Relaxed structures: I4/mmm Ba2SnO4(001) on P4/nmm Bi2OS2(001)

5 cells of Ba2SnO4(001) on 5 of Bi2OS2(001), with [210] along [120]; the film is strained by −4.7% and −4.7% in the plane and +3.9% along its normal. The learned potential PET-MAD placed the film on the substrate, for up to three pairs of terminations. DFT then relaxed up to 6 Å on each side of the interface, with the rest of the substrate held and the rest of the film rigid, and the same atoms of each slab alone.

The interface (30 Ba, 40 Bi, 80 O, 40 S and 15 Sn atoms), relaxed in r2SCAN+rVV10:
205
Lattice="3.9508 7.9017 0 -7.9017 3.9508 0 0 0 60.48" pbc="T T F"
S -3.947 1.98 7.238
S 0.004 1.979 7.238
S -3.947 5.93 7.238
S 0.004 5.93 7.238
S -3.947 9.881 7.238
Bi -5.934 3.952 7.581
Bi -1.984 3.952 7.581
Bi 1.967 3.952 7.581
Bi -1.984 7.903 7.581
Bi 1.967 7.903 7.581
S -5.926 3.952 10.066
S -1.975 3.952 10.066
S 1.976 3.952 10.066
S -1.975 7.903 10.066
S 1.976 7.903 10.066
Bi -3.951 1.975 11.401
Bi 0 1.975 11.401
Bi -3.951 5.926 11.401
Bi 0 5.926 11.401
Bi -3.951 9.877 11.401
O 0 0 12.656
O -1.975 1.975 12.656
O -3.951 3.951 12.656
O 0 3.951 12.656
O -5.926 5.926 12.656
O -1.975 5.926 12.656
O 1.975 5.926 12.656
O -3.951 7.902 12.656
O 0 7.902 12.656
O -1.975 9.877 12.656
Bi -5.926 3.951 13.911
Bi -1.975 3.951 13.911
Bi 1.975 3.951 13.911
Bi -1.975 7.902 13.911
Bi 1.975 7.902 13.911
S -3.951 1.975 15.262
S 0 1.975 15.262
S -3.951 5.926 15.262
S 0 5.926 15.262
S -3.951 9.877 15.262
Bi -3.951 1.975 17.766
Bi 0 1.975 17.766
Bi -3.951 5.926 17.766
Bi 0 5.926 17.766
Bi -3.951 9.877 17.766
S -5.926 3.951 18.127
S -1.975 3.951 18.127
S 1.975 3.951 18.127
S -1.975 7.902 18.127
S 1.975 7.902 18.127
S -3.951 1.975 21.105
S 0 1.975 21.105
S -3.951 5.926 21.105
S 0 5.926 21.105
S -3.951 9.877 21.105
Bi -5.926 3.951 21.466
Bi -1.975 3.951 21.466
Bi 1.975 3.951 21.466
Bi -1.975 7.902 21.466
Bi 1.975 7.902 21.466
S -5.926 3.951 23.97
S -1.975 3.951 23.97
S 1.975 3.951 23.97
S -1.975 7.902 23.97
S 1.975 7.902 23.97
Bi -3.951 1.975 25.321
Bi 0 1.975 25.321
Bi -3.951 5.926 25.321
Bi 0 5.926 25.321
Bi -3.951 9.877 25.321
O 0 0 26.576
O -1.975 1.975 26.576
O -3.951 3.951 26.576
O 0 3.951 26.576
O -5.926 5.926 26.576
O -1.975 5.926 26.576
O 1.975 5.926 26.576
O -3.951 7.902 26.576
O 0 7.902 26.576
O -1.975 9.877 26.576
Bi -5.926 3.951 27.831
Bi -1.975 3.951 27.831
Bi 1.975 3.951 27.831
Bi -1.975 7.902 27.831
Bi 1.975 7.902 27.831
S -3.959 1.986 29.186
S 0.012 1.977 29.199
S -3.944 5.924 29.16
S 0.003 5.93 29.178
S -3.954 9.867 29.173
Bi -3.92 5.921 31.629
Bi -3.969 2.007 31.675
Bi 0.023 1.972 31.721
Bi 0.006 5.953 31.656
Bi -3.976 9.851 31.655
S -1.957 7.897 31.919
S -1.972 3.929 31.986
S -5.915 3.97 32.017
S -5.923 7.905 31.994
S 2.016 7.9 31.985
O 0.398 2.039 35.196
Ba -2.343 2.449 35.304
O -5.078 2.794 35.26
Ba 0.834 4.799 35.308
O -1.949 5.235 35.275
Ba -4.728 5.583 35.309
O 1.172 7.555 35.291
Ba -1.563 7.961 35.322
O -4.301 8.386 35.256
Ba -3.933 11.143 35.302
O -1.15 0.843 37.333
Sn 0.416 2.04 37.344
O -0.772 3.613 37.336
O -3.534 4.023 37.349
O -6.29 4.418 37.297
O -5.906 7.176 37.307
Sn -5.107 2.828 37.357
Sn -1.952 5.206 37.361
O 2.39 5.987 37.364
O -0.372 6.383 37.427
O -3.146 6.782 37.384
Sn 1.205 7.569 37.367
Sn -4.32 8.366 37.355
O 0.036 9.159 37.419
O -2.745 9.559 37.383
Ba -2.345 2.436 39.407
Ba 0.814 4.806 39.407
Ba -4.716 5.598 39.403
Ba -1.557 7.968 39.414
Ba -3.926 11.127 39.405
O 0.429 2.037 39.467
O -5.12 2.858 39.488
O -1.96 5.183 39.495
O 1.233 7.573 39.501
O -4.338 8.358 39.487
O -2.347 2.435 42.107
O 0.813 4.805 42.107
O -4.718 5.595 42.107
O -1.557 7.966 42.107
O -3.928 11.126 42.107
Ba 0.42 2.042 42.188
Ba -5.111 2.832 42.188
Ba -1.951 5.202 42.188
Ba 1.21 7.573 42.188
Ba -4.321 8.363 42.188
O -1.161 0.856 44.239
Sn -2.347 2.435 44.24
O -0.767 3.621 44.241
O -3.532 4.016 44.239
O -6.298 4.411 44.241
Sn 0.814 4.806 44.24
Sn -4.718 5.596 44.24
O 2.394 5.992 44.241
O -0.371 6.387 44.239
O -3.137 6.782 44.241
O -5.902 7.177 44.239
Sn -1.557 7.966 44.24
O 0.024 9.152 44.241
O -2.741 9.548 44.239
Sn -3.927 11.127 44.24
Ba 0.419 2.041 46.291
Ba -5.112 2.832 46.291
Ba -1.951 5.202 46.291
Ba 1.209 7.573 46.291
Ba -4.322 8.363 46.291
O -2.348 2.435 46.376
O 0.813 4.805 46.376
O -4.718 5.595 46.376
O -1.558 7.966 46.376
O -3.928 11.127 46.376
O 0.419 2.043 48.988
O -5.112 2.833 48.988
O -1.951 5.204 48.988
O 1.209 7.574 48.988
O -4.322 8.364 48.988
Ba -2.347 2.437 49.072
Ba 0.813 4.807 49.072
Ba -4.718 5.597 49.072
Ba -1.557 7.968 49.072
Ba -3.928 11.129 49.072
O -1.161 0.856 51.12
Sn 0.42 2.041 51.12
Sn -5.112 2.831 51.12
O -0.766 3.621 51.118
O -3.531 4.016 51.12
O -6.297 4.411 51.118
Sn -1.951 5.202 51.12
O 2.394 5.992 51.118
O -0.371 6.387 51.12
O -3.137 6.782 51.118
O -5.902 7.177 51.12
Sn 1.21 7.572 51.12
Sn -4.321 8.362 51.12
O 0.024 9.152 51.118
O -2.741 9.548 51.12
O 0.419 2.04 53.215
Ba -2.344 2.436 53.175
O -5.112 2.83 53.215
Ba 0.817 4.807 53.175
O -1.951 5.2 53.215
Ba -4.714 5.597 53.175
O 1.209 7.571 53.215
Ba -1.553 7.967 53.175
O -4.322 8.361 53.215
Ba -3.924 11.128 53.175

The strained slab of I4/mmm Ba2SnO4(001) alone (30 Ba, 60 O and 15 Sn atoms), relaxed in r2SCAN+rVV10:
105
Lattice="3.9508 7.9017 0 -7.9017 3.9508 0 0 0 32" pbc="T T F"
O 0.423 2.043 7.02
O -5.109 2.831 7.02
O -1.947 5.203 7.02
O 1.213 7.573 7.02
O -4.318 8.364 7.02
Ba -2.342 2.439 7.073
Ba 0.819 4.809 7.073
Ba -4.712 5.599 7.073
Ba -1.551 7.97 7.073
Ba -3.922 11.131 7.073
O -1.157 0.858 9.117
Sn 0.423 2.043 9.116
Sn -5.108 2.833 9.117
O -0.762 3.623 9.118
O -3.528 4.018 9.116
O -6.293 4.413 9.117
Sn -1.947 5.204 9.117
O 2.399 5.994 9.117
O -0.367 6.389 9.118
O -3.133 6.784 9.118
O -5.898 7.179 9.118
Sn 1.214 7.574 9.117
Sn -4.318 8.364 9.117
O 0.028 9.154 9.118
O -2.737 9.549 9.119
O 0.423 2.042 11.246
Ba -2.342 2.438 11.169
O -5.108 2.834 11.246
Ba 0.818 4.809 11.169
O -1.948 5.203 11.246
Ba -4.713 5.599 11.169
O 1.214 7.574 11.246
Ba -1.552 7.969 11.169
O -4.318 8.364 11.246
Ba -3.923 11.13 11.169
Ba 0.423 2.043 13.948
O -2.345 2.436 13.867
Ba -5.109 2.833 13.948
O 0.816 4.807 13.867
Ba -1.948 5.204 13.948
O -4.715 5.597 13.867
Ba 1.213 7.574 13.948
O -1.554 7.967 13.867
Ba -4.318 8.364 13.948
O -3.925 11.128 13.867
O -1.158 0.857 15.998
Sn -2.344 2.437 16
O -0.764 3.623 16.001
O -3.529 4.018 15.998
O -6.295 4.413 16.001
Sn 0.816 4.807 16
Sn -4.715 5.598 16
O 2.397 5.993 16.001
O -0.368 6.388 15.998
O -3.134 6.783 16.001
O -5.899 7.179 15.998
Sn -1.554 7.968 16
O 0.026 9.154 16.001
O -2.739 9.549 15.998
Sn -3.925 11.129 16
Ba 0.422 2.043 18.051
O -2.345 2.436 18.136
Ba -5.109 2.833 18.051
O 0.816 4.807 18.136
Ba -1.948 5.204 18.051
O -4.715 5.597 18.136
Ba 1.212 7.574 18.051
O -1.555 7.967 18.136
Ba -4.319 8.364 18.051
O -3.925 11.128 18.136
O 0.422 2.044 20.747
O -5.109 2.835 20.747
O -1.948 5.205 20.747
O 1.212 7.576 20.747
O -4.319 8.366 20.747
Ba -2.345 2.438 20.832
Ba 0.816 4.809 20.832
Ba -4.715 5.599 20.832
Ba -1.554 7.969 20.832
Ba -3.925 11.13 20.832
O -1.158 0.857 22.88
Sn 0.422 2.043 22.88
Sn -5.109 2.833 22.88
O -0.763 3.623 22.878
O -3.529 4.018 22.88
O -6.295 4.413 22.878
Sn -1.948 5.203 22.88
O 2.397 5.993 22.878
O -0.368 6.389 22.88
O -3.134 6.783 22.878
O -5.899 7.179 22.88
Sn 1.212 7.574 22.88
Sn -4.319 8.364 22.88
O 0.027 9.154 22.878
O -2.738 9.549 22.88
Ba -2.341 2.438 24.935
Ba 0.82 4.808 24.935
Ba -4.711 5.598 24.935
Ba -1.551 7.969 24.935
Ba -3.921 11.13 24.935
O 0.422 2.041 24.974
O -5.109 2.832 24.974
O -1.949 5.202 24.974
O 1.212 7.572 24.974
O -4.319 8.363 24.974
